Relaxed crystal structures

Ag3SnAs7 (P21/m), relaxed in r2SCAN:
{"group": "P2_1/m", "cell": {"a": 6.735, "b": 11.739, "c": 6.81, "beta": 107.32}, "sites": [["Ag", "2e", 0.0484, 0.25, 0.3013], ["Ag", "4f", 0.3122, 0.6201, 0.6968], ["Sn", "2e", 0.6921, 0.25, 0.9496], ["As", "2e", 0.2881, 0.25, 0.7024], ["As", "4f", 0.1761, 0.0736, 0.8302], ["As", "4f", 0.202, 0.595, 0.2973], ["As", "4f", 0.2846, 0.0953, 0.2029]]}

Au3GeP7 (P21/m), relaxed in r2SCAN:
{"group": "P2_1/m", "cell": {"a": 6.238, "b": 10.899, "c": 6.339, "beta": 108.12}, "sites": [["Au", "2e", 0.0673, 0.25, 0.3051], ["Au", "4f", 0.3126, 0.6065, 0.6903], ["Ge", "2e", 0.6954, 0.25, 0.9565], ["P", "2e", 0.2858, 0.25, 0.7167], ["P", "4f", 0.1682, 0.0796, 0.8309], ["P", "4f", 0.2013, 0.5964, 0.285], ["P", "4f", 0.2828, 0.0882, 0.1944]]}

Au3SnAs7 (P21/m), relaxed in r2SCAN:
{"group": "P2_1/m", "cell": {"a": 6.653, "b": 11.739, "c": 6.762, "beta": 107.49}, "sites": [["Au", "2e", 0.0463, 0.25, 0.2931], ["Au", "4f", 0.3137, 0.6218, 0.697], ["Sn", "2e", 0.6897, 0.25, 0.954], ["As", "2e", 0.2829, 0.25, 0.6928], ["As", "4f", 0.1766, 0.0714, 0.8225], ["As", "4f", 0.2067, 0.593, 0.3006], ["As", "4f", 0.2874, 0.0977, 0.2008]]}

Ag3SnP7 (P21/m), relaxed in r2SCAN:
{"group": "P2_1/m", "cell": {"a": 6.387, "b": 11.133, "c": 6.538, "beta": 108.25}, "sites": [["Ag", "2e", 0.0748, 0.25, 0.3254], ["Ag", "4f", 0.3084, 0.6035, 0.6839], ["Sn", "2e", 0.6921, 0.25, 0.9569], ["P", "2e", 0.2695, 0.25, 0.7258], ["P", "4f", 0.1664, 0.0811, 0.8412], ["P", "4f", 0.1956, 0.5899, 0.2831], ["P", "4f", 0.2787, 0.0887, 0.1947]]}

Cu3SnP7 (P21/m), relaxed in r2SCAN:
{"group": "P2_1/m", "cell": {"a": 6.151, "b": 10.754, "c": 6.2, "beta": 108.7}, "sites": [["Cu", "2e", 0.1132, 0.25, 0.3199], ["Cu", "4f", 0.3158, 0.5927, 0.6881], ["Sn", "2e", 0.7119, 0.25, 0.975], ["P", "2e", 0.2772, 0.25, 0.7025], ["P", "4f", 0.174, 0.0747, 0.8274], ["P", "4f", 0.2006, 0.5884, 0.3031], ["P", "4f", 0.2925, 0.0938, 0.1998]]}
